Relaxed structures: F-43m ScPdSb(110) on Cmcm BaZnOS(110)

3 cells of ScPdSb(110) on 2 of BaZnOS(110), with [001] along [001]; the film is strained by +0.0% and −3.7% in the plane and +1.8% along its normal. The learned potential PET-MAD placed the film on the substrate, for up to three pairs of terminations. DFT then relaxed up to 6 Å on each side of the interface, with the rest of the substrate held and the rest of the film rigid, and the same atoms of each slab alone.

The interface (20 Ba, 20 O, 30 Pd, 20 S, 30 Sb, 30 Sc and 20 Zn atoms), relaxed in r2SCAN+rVV10:
170
Lattice="6.0943 0 0 0 13.4263 0 0 0 53.76" pbc="T T F"
S 1.523 3.465 6.684
S 1.523 10.178 6.684
Ba 4.57 2.953 7.264
Ba 4.57 9.666 7.264
Ba 1.523 0.067 7.928
Ba 1.523 6.78 7.928
S 4.569 6.024 8.017
S 4.569 12.737 8.017
Zn 1.523 3.237 8.946
Zn 1.523 9.95 8.946
O 3.061 2.078 9.428
O 6.072 2.082 9.429
O 3.061 8.791 9.428
O 6.072 8.795 9.429
Zn 4.569 0.824 9.752
Zn 4.569 7.537 9.752
S 1.524 5.017 10.503
S 1.524 11.73 10.503
Ba 4.571 3.988 10.877
Ba 4.571 10.701 10.877
Ba 1.522 1.367 11.655
Ba 1.522 8.08 11.655
S 4.569 0.287 12.005
S 4.569 7 12.005
Zn 1.524 4.467 12.769
Zn 1.524 11.18 12.769
O 0 3.259 13.14
O 3.047 3.259 13.14
O 0 9.972 13.14
O 3.047 9.972 13.14
Zn 4.571 2.05 13.51
Zn 4.571 8.764 13.51
S 1.524 6.209 14.292
S 1.524 12.922 14.292
Ba 4.571 5.146 14.618
Ba 4.571 11.859 14.618
Ba 1.524 2.523 15.421
Ba 1.524 9.236 15.421
S 4.571 1.46 15.747
S 4.571 8.173 15.747
Zn 1.524 5.619 16.529
Zn 1.524 12.332 16.529
O 0 4.41 16.899
O 3.047 4.41 16.899
O 0 11.123 16.899
O 3.047 11.123 16.899
Zn 4.571 3.202 17.269
Zn 4.571 9.915 17.269
S 1.524 0.647 18.052
S 1.524 7.36 18.052
Ba 4.571 6.297 18.377
Ba 4.571 13.01 18.377
Ba 1.524 3.675 19.18
Ba 1.524 10.388 19.18
S 4.571 2.611 19.506
S 4.571 9.325 19.506
Zn 1.458 0.03 20.311
Zn 1.532 6.741 20.333
O 0.03 5.497 20.55
O 6.014 12.218 20.635
O 3.089 5.552 20.719
O 2.949 12.224 20.657
Zn 4.632 4.362 21.094
Zn 4.451 11.08 21.063
S 1.573 1.813 21.773
S 1.601 8.544 21.784
Ba 4.557 0.801 22.04
Ba 4.599 7.58 22.087
Ba 1.701 4.681 22.91
Ba 1.314 11.355 22.872
S 4.652 3.593 23.395
O 0.199 6.539 23.533
S 4.238 10.664 23.541
O 0.107 13.312 23.712
Zn 1.467 1.146 24.025
Zn 1.558 7.781 24.08
O 3.252 6.505 24.407
Zn 5.042 5.509 24.523
O 3.384 0.647 24.626
Zn 4.909 12.667 24.9
Sc 3.645 1.96 26.07
Sc 3.509 10.642 26.17
Sc 3.276 6.594 26.346
Sb 0.538 1.949 26.458
Pd 1.696 8.723 26.455
Sb 0.371 11.05 26.501
Pd 2.155 13.055 26.498
Pd 1.928 4.238 26.566
Sb 0.241 6.396 26.627
Pd 5.005 1.988 28.712
Sc 0.422 4.229 28.726
Sb 3.486 4.209 28.69
Sb 3.346 8.722 28.693
Sc 0.497 13.162 28.657
Sb 3.538 13.169 28.709
Sc 0.313 8.687 28.758
Pd 4.944 10.892 28.757
Pd 4.872 6.49 28.857
Sc 3.47 1.989 30.939
Sb 0.403 1.977 30.992
Pd 1.927 4.216 30.992
Sb 0.372 6.457 31.017
Sc 3.401 6.468 31.024
Pd 1.889 8.712 31.008
Sc 3.435 10.94 30.98
Sb 0.379 10.957 30.993
Pd 1.943 13.181 30.979
Pd 4.968 1.99 33.263
Sc 0.398 4.228 33.263
Sb 3.431 4.228 33.26
Pd 4.968 6.466 33.263
Sc 0.398 8.704 33.263
Sb 3.431 8.703 33.26
Pd 4.968 10.941 33.263
Sc 0.398 13.179 33.263
Sb 3.431 13.179 33.26
Sb 0.383 1.99 35.539
Sc 3.445 1.991 35.541
Pd 1.921 4.228 35.541
Sb 0.383 6.465 35.539
Sc 3.445 6.466 35.541
Pd 1.921 8.703 35.541
Sb 0.383 10.941 35.539
Sc 3.445 10.942 35.541
Pd 1.921 13.179 35.541
Pd 4.968 1.99 37.82
Sc 0.398 4.228 37.82
Sb 3.431 4.228 37.818
Pd 4.968 6.466 37.82
Sc 0.398 8.704 37.82
Sb 3.431 8.703 37.818
Pd 4.968 10.941 37.82
Sc 0.398 13.179 37.82
Sb 3.431 13.179 37.818
Sb 0.383 1.99 40.096
Sc 3.445 1.991 40.099
Pd 1.921 4.228 40.099
Sb 0.383 6.465 40.096
Sc 3.445 6.466 40.099
Pd 1.921 8.703 40.099
Sb 0.383 10.941 40.096
Sc 3.445 10.942 40.099
Pd 1.921 13.179 40.099
Pd 4.968 1.99 42.377
Sc 0.398 4.228 42.377
Sb 3.431 4.228 42.375
Pd 4.968 6.466 42.377
Sc 0.398 8.704 42.377
Sb 3.431 8.703 42.375
Pd 4.968 10.941 42.377
Sc 0.398 13.179 42.377
Sb 3.431 13.179 42.375
Pd 1.916 4.227 44.618
Pd 1.916 8.702 44.618
Pd 1.916 13.178 44.618
Sb 0.389 1.99 44.653
Sc 3.437 1.991 44.682
Sb 0.389 6.466 44.653
Sc 3.437 6.466 44.682
Sb 0.389 10.941 44.653
Sc 3.437 10.942 44.682
Pd 4.865 1.99 46.824
Sc 0.33 4.23 46.795
Pd 4.865 6.466 46.824
Sc 0.33 8.705 46.795
Pd 4.865 10.941 46.824
Sc 0.33 13.181 46.795
Sb 3.311 4.228 47.097
Sb 3.311 8.703 47.097
Sb 3.311 13.179 47.097

The strained slab of F-43m ScPdSb(110) alone (30 Pd, 30 Sb and 30 Sc atoms), relaxed in r2SCAN+rVV10:
90
Lattice="6.0943 0 0 0 13.4263 0 0 0 34.56" pbc="T T F"
Sb 0.211 1.985 6.87
Sb 0.211 6.46 6.87
Sb 0.211 10.935 6.87
Sc 3.327 1.984 7.166
Pd 1.807 4.222 7.173
Sc 3.327 6.459 7.166
Pd 1.807 8.697 7.173
Sc 3.327 10.935 7.166
Pd 1.807 13.173 7.173
Pd 4.909 1.985 9.342
Sc 0.364 4.223 9.28
Sb 3.412 4.222 9.311
Pd 4.909 6.46 9.342
Sc 0.364 8.698 9.28
Sb 3.412 8.698 9.311
Pd 4.909 10.935 9.342
Sc 0.364 13.173 9.28
Sb 3.412 13.173 9.311
Sb 0.357 1.985 11.582
Sc 3.411 1.985 11.589
Pd 1.893 4.223 11.581
Sb 0.357 6.461 11.582
Sc 3.411 6.461 11.589
Pd 1.893 8.698 11.581
Sb 0.357 10.936 11.582
Sc 3.411 10.936 11.589
Pd 1.893 13.174 11.581
Pd 4.942 1.986 13.853
Sc 0.371 4.224 13.853
Sb 3.404 4.224 13.851
Pd 4.942 6.462 13.853
Sc 0.371 8.7 13.853
Sb 3.404 8.699 13.851
Pd 4.942 10.937 13.853
Sc 0.371 13.175 13.853
Sb 3.404 13.175 13.851
Sb 0.357 1.986 16.13
Sc 3.418 1.986 16.132
Pd 1.895 4.224 16.132
Sb 0.357 6.461 16.13
Sc 3.418 6.462 16.132
Pd 1.895 8.699 16.132
Sb 0.357 10.937 16.13
Sc 3.418 10.937 16.132
Pd 1.895 13.175 16.132
Pd 4.942 1.986 18.41
Sc 0.371 4.224 18.41
Sb 3.404 4.224 18.408
Pd 4.942 6.462 18.41
Sc 0.371 8.7 18.41
Sb 3.404 8.699 18.408
Pd 4.942 10.937 18.41
Sc 0.371 13.175 18.41
Sb 3.404 13.175 18.408
Sb 0.357 1.986 20.687
Sc 3.418 1.986 20.689
Pd 1.895 4.224 20.689
Sb 0.357 6.461 20.687
Sc 3.418 6.462 20.689
Pd 1.895 8.699 20.689
Sb 0.357 10.937 20.687
Sc 3.418 10.937 20.689
Pd 1.895 13.175 20.689
Pd 4.942 1.986 22.968
Sc 0.371 4.224 22.968
Sb 3.404 4.224 22.965
Pd 4.942 6.462 22.968
Sc 0.371 8.7 22.968
Sb 3.404 8.699 22.965
Pd 4.942 10.937 22.968
Sc 0.371 13.175 22.968
Sb 3.404 13.175 22.965
Sb 0.362 1.986 25.244
Pd 1.89 4.222 25.209
Sb 0.362 6.462 25.244
Pd 1.89 8.698 25.209
Sb 0.362 10.937 25.244
Pd 1.89 13.173 25.209
Sc 3.41 1.986 25.273
Sc 3.41 6.462 25.273
Sc 3.41 10.937 25.273
Pd 4.839 1.986 27.414
Sc 0.303 4.226 27.385
Pd 4.839 6.462 27.414
Sc 0.303 8.701 27.385
Pd 4.839 10.937 27.414
Sc 0.303 13.176 27.385
Sb 3.284 4.223 27.687
Sb 3.284 8.699 27.687
Sb 3.284 13.174 27.687

The interface (20 Ba, 20 O, 30 Pd, 20 S, 30 Sb, 30 Sc and 20 Zn atoms), relaxed in r2SCAN+rVV10:
170
Lattice="6.0943 0 0 0 13.4263 0 0 0 53.76" pbc="T T F"
Ba 1.526 0.262 6.597
S 4.569 5.927 6.615
Ba 1.526 6.975 6.597
S 4.569 12.64 6.615
Zn 1.525 3.242 7.932
Zn 1.525 9.956 7.932
O 0.084 2.05 8.011
O 2.96 2.047 8.004
O 0.084 8.763 8.011
O 2.96 8.76 8.004
Zn 4.571 0.891 8.123
Zn 4.571 7.605 8.123
S 1.524 5.123 9.076
S 1.524 11.836 9.076
Ba 4.571 4.001 9.205
Ba 4.571 10.714 9.205
Ba 1.522 1.305 10.35
Ba 1.522 8.018 10.35
S 4.568 0.315 10.49
S 4.568 7.028 10.49
Zn 1.524 4.447 11.326
Zn 1.524 11.161 11.326
O 0 3.259 11.665
O 3.047 3.259 11.665
O 0 9.972 11.665
O 3.047 9.972 11.665
Zn 4.571 2.05 12.035
Zn 4.571 8.764 12.035
S 1.524 6.209 12.818
S 1.524 12.922 12.818
Ba 4.571 5.146 13.143
Ba 4.571 11.859 13.143
Ba 1.524 2.523 13.946
Ba 1.524 9.236 13.946
S 4.571 1.46 14.272
S 4.571 8.173 14.272
Zn 1.524 5.619 15.054
Zn 1.524 12.332 15.054
O 0 4.41 15.425
O 3.047 4.41 15.425
O 0 11.123 15.425
O 3.047 11.123 15.425
Zn 4.571 3.202 15.795
Zn 4.571 9.915 15.795
S 1.524 0.647 16.577
S 1.524 7.36 16.577
Ba 4.571 6.297 16.903
Ba 4.571 13.01 16.903
Ba 1.524 3.675 17.706
Ba 1.524 10.388 17.706
S 4.571 2.611 18.031
S 4.571 9.325 18.031
Zn 1.524 0.057 18.814
Zn 1.524 6.77 18.814
O 0.001 12.267 19.132
O 3.033 12.262 19.123
O 0.003 5.555 19.154
O 3.052 5.559 19.159
Zn 4.575 4.358 19.512
Zn 4.565 11.091 19.491
S 1.505 1.801 20.366
Ba 4.54 0.697 20.549
S 1.531 8.442 20.46
Ba 4.581 7.389 20.564
Ba 1.542 4.808 21.566
Ba 1.49 11.508 21.55
S 4.536 10.595 21.731
S 4.588 3.807 21.758
Zn 1.434 1.067 22.639
O 5.935 0.004 22.72
Zn 1.594 7.735 22.831
O 3.01 13.381 22.753
O 6.089 6.642 22.855
O 3.197 6.671 22.865
Zn 4.633 5.473 23.384
Zn 4.502 12.287 23.351
Ba 4.696 8.632 23.852
Ba 4.417 1.868 23.989
S 1.419 2.656 24.36
S 1.651 9.566 24.366
Sb 4.76 12.785 26.315
Sc 1.754 3.938 26.5
Sb 4.75 4.102 26.472
Sc 1.755 12.887 26.525
Pd 0.246 1.682 26.573
Sc 1.846 8.443 26.63
Pd 0.31 10.66 26.587
Pd 0.309 6.198 26.679
Sb 4.839 8.395 26.937
Sc 4.848 1.706 28.734
Sb 1.783 1.717 28.769
Pd 3.296 3.938 28.832
Sb 1.791 10.677 28.826
Sc 4.861 10.697 28.817
Pd 3.299 12.909 28.753
Sb 1.816 6.182 28.854
Sc 4.851 6.169 28.881
Pd 3.234 8.44 29.04
Pd 0.28 1.709 31.064
Sc 1.795 3.941 31.088
Sb 4.828 3.929 31.091
Pd 0.267 6.171 31.12
Pd 0.268 10.698 31.1
Sc 1.805 12.915 31.065
Sb 4.818 12.923 31.067
Sc 1.752 8.435 31.173
Sb 4.84 8.439 31.157
Sb 1.783 1.717 33.371
Sc 4.845 1.718 33.373
Pd 3.321 3.955 33.373
Sb 1.783 6.193 33.371
Sc 4.845 6.193 33.373
Pd 3.321 8.431 33.373
Sb 1.783 10.668 33.371
Sc 4.845 10.669 33.373
Pd 3.321 12.906 33.373
Sb 4.831 3.955 35.65
Sb 4.831 8.43 35.65
Sb 4.831 12.906 35.65
Pd 0.274 1.717 35.652
Sc 1.798 3.955 35.652
Pd 0.274 6.193 35.652
Sc 1.798 8.431 35.652
Pd 0.274 10.668 35.652
Sc 1.798 12.906 35.652
Sb 1.783 1.717 37.928
Sc 4.845 1.718 37.931
Pd 3.321 3.955 37.93
Sb 1.783 6.193 37.928
Sc 4.845 6.193 37.931
Pd 3.321 8.431 37.93
Sb 1.783 10.668 37.928
Sc 4.845 10.669 37.931
Pd 3.321 12.906 37.93
Pd 0.274 1.717 40.209
Sc 1.798 3.955 40.209
Sb 4.831 3.955 40.207
Pd 0.274 6.193 40.209
Sc 1.798 8.431 40.209
Sb 4.831 8.43 40.207
Pd 0.274 10.668 40.209
Sc 1.798 12.906 40.209
Sb 4.831 12.906 40.207
Sb 1.783 1.717 42.486
Sc 4.845 1.718 42.488
Pd 3.321 3.955 42.488
Sb 1.783 6.193 42.486
Sc 4.845 6.193 42.488
Pd 3.321 8.431 42.488
Sb 1.783 10.668 42.486
Sc 4.845 10.669 42.488
Pd 3.321 12.906 42.488
Pd 0.269 1.716 44.729
Pd 0.269 6.191 44.729
Pd 0.269 10.667 44.729
Sc 1.789 3.955 44.793
Sb 4.836 3.955 44.764
Sc 1.789 8.431 44.793
Sb 4.836 8.431 44.764
Sc 1.789 12.906 44.793
Sb 4.836 12.906 44.764
Sc 4.777 1.719 46.905
Pd 3.218 3.955 46.935
Sc 4.777 6.195 46.905
Pd 3.218 8.431 46.935
Sc 4.777 10.67 46.905
Pd 3.218 12.906 46.935
Sb 1.663 1.717 47.208
Sb 1.663 6.192 47.208
Sb 1.663 10.668 47.208

The interface (20 Ba, 20 O, 30 Pd, 20 S, 30 Sb, 30 Sc and 20 Zn atoms), relaxed in r2SCAN+rVV10:
170
Lattice="6.0943 0 0 0 13.4263 0 0 0 53.76" pbc="T T F"
Zn 1.523 2.069 6.508
Zn 1.523 8.782 6.508
O 3.07 1.114 6.871
O 6.076 1.108 6.873
O 3.07 7.827 6.871
O 6.076 7.821 6.873
Zn 4.57 0.054 7.109
Zn 4.57 6.768 7.109
S 1.522 4.039 7.599
S 1.522 10.752 7.599
Ba 4.571 2.984 8.025
Ba 4.571 9.697 8.025
Ba 1.523 0.135 8.879
Ba 1.523 6.848 8.879
S 4.567 5.845 9.198
S 4.567 12.558 9.198
Zn 1.524 3.32 9.858
Zn 1.524 10.033 9.858
O 3.054 2.145 10.294
O 6.088 2.144 10.295
O 3.054 8.859 10.294
O 6.088 8.857 10.295
Zn 4.57 0.936 10.655
Zn 4.57 7.65 10.655
S 1.524 5.057 11.452
S 1.524 11.771 11.452
Ba 4.571 3.994 11.778
Ba 4.571 10.707 11.778
Ba 1.524 1.372 12.581
Ba 1.524 8.085 12.581
S 4.571 0.308 12.907
S 4.571 7.022 12.907
Zn 1.524 4.467 13.69
Zn 1.524 11.18 13.69
O 0 3.259 14.06
O 3.047 3.259 14.06
O 0 9.972 14.06
O 3.047 9.972 14.06
Zn 4.571 2.05 14.43
Zn 4.571 8.764 14.43
S 1.524 6.209 15.212
S 1.524 12.922 15.212
Ba 4.571 5.146 15.538
Ba 4.571 11.859 15.538
Ba 1.524 2.523 16.341
Ba 1.524 9.236 16.341
S 4.571 1.46 16.667
S 4.571 8.173 16.667
Zn 1.524 5.619 17.449
Zn 1.524 12.332 17.449
O 0 4.41 17.819
O 3.047 4.41 17.819
O 0 11.123 17.819
O 3.047 11.123 17.819
Zn 4.571 3.202 18.189
Zn 4.571 9.915 18.189
S 1.529 0.677 18.909
S 1.535 7.347 18.976
Ba 4.584 6.313 19.315
Ba 4.576 13.018 19.267
Ba 1.526 3.681 20.072
Ba 1.522 10.356 20.12
S 4.569 2.675 20.462
S 4.567 9.349 20.471
Zn 1.539 0.095 21.123
Zn 1.532 6.859 21.262
O 0.003 12.313 21.505
O 3.068 12.307 21.529
O 0.059 5.553 21.576
O 3.111 5.654 21.63
Zn 4.589 11.148 21.945
Zn 4.613 4.449 21.996
S 1.546 1.682 22.717
S 1.479 8.517 22.807
Ba 4.585 0.875 22.997
Ba 4.507 7.624 23.131
Ba 1.601 4.569 23.63
Ba 1.542 11.614 23.748
S 4.663 4.019 24.37
S 4.619 11.084 24.35
Sb 1.708 0.893 26.432
Pd 3.356 3.1 26.622
Sc 4.918 5.312 26.619
Sc 4.939 9.884 26.602
Pd 3.398 12.128 26.62
Pd 3.494 7.608 26.681
Sb 1.833 9.771 26.669
Sc 4.85 0.908 26.829
Sb 1.827 5.466 26.753
Sc 1.892 3.106 28.836
Sc 1.905 12.092 28.823
Pd 0.354 0.891 28.92
Sb 4.911 3.145 28.887
Sc 1.902 7.624 28.895
Sb 4.958 7.609 28.896
Sb 4.925 12.064 28.884
Pd 0.315 5.36 28.99
Pd 0.335 9.852 28.965
Sb 1.875 0.889 31.171
Sc 4.932 0.89 31.167
Pd 3.407 3.123 31.161
Sb 1.874 5.362 31.183
Sc 4.914 5.367 31.189
Pd 3.407 7.608 31.175
Sc 4.921 9.845 31.178
Sb 1.875 9.853 31.181
Pd 3.411 12.085 31.158
Pd 0.363 0.892 33.441
Sc 1.887 3.13 33.441
Sb 4.92 3.13 33.439
Pd 0.363 5.368 33.441
Sc 1.887 7.606 33.441
Sb 4.92 7.605 33.439
Pd 0.363 9.843 33.441
Sc 1.887 12.081 33.441
Sb 4.92 12.081 33.439
Sb 1.872 0.892 35.718
Sc 4.934 0.893 35.72
Pd 3.41 3.13 35.72
Sb 1.872 5.367 35.718
Sc 4.934 5.368 35.72
Pd 3.41 7.605 35.72
Sb 1.872 9.843 35.718
Sc 4.934 9.844 35.72
Pd 3.41 12.081 35.72
Pd 0.363 0.892 37.999
Sc 1.887 3.13 37.999
Sb 4.92 3.13 37.996
Pd 0.363 5.368 37.999
Sc 1.887 7.606 37.999
Sb 4.92 7.605 37.996
Pd 0.363 9.843 37.999
Sc 1.887 12.081 37.999
Sb 4.92 12.081 37.996
Sb 1.872 0.892 40.275
Sc 4.934 0.893 40.277
Pd 3.41 3.13 40.277
Sb 1.872 5.367 40.275
Sc 4.934 5.368 40.277
Pd 3.41 7.605 40.277
Sb 1.872 9.843 40.275
Sc 4.934 9.844 40.277
Pd 3.41 12.081 40.277
Pd 0.363 0.892 42.556
Sc 1.887 3.13 42.556
Sb 4.92 3.13 42.554
Pd 0.363 5.368 42.556
Sc 1.887 7.606 42.556
Sb 4.92 7.605 42.554
Pd 0.363 9.843 42.556
Sc 1.887 12.081 42.556
Sb 4.92 12.081 42.554
Sb 1.877 0.892 44.832
Pd 3.405 3.128 44.797
Sb 1.877 5.368 44.832
Pd 3.405 7.604 44.797
Sb 1.877 9.843 44.832
Pd 3.405 12.079 44.797
Sc 4.926 0.893 44.861
Sc 4.926 5.368 44.861
Sc 4.926 9.844 44.861
Pd 0.26 0.892 47.003
Sc 1.819 3.132 46.973
Pd 0.26 5.368 47.003
Sc 1.819 7.607 46.973
Pd 0.26 9.843 47.003
Sc 1.819 12.083 46.973
Sb 4.8 3.13 47.276
Sb 4.8 7.605 47.276
Sb 4.8 12.081 47.276
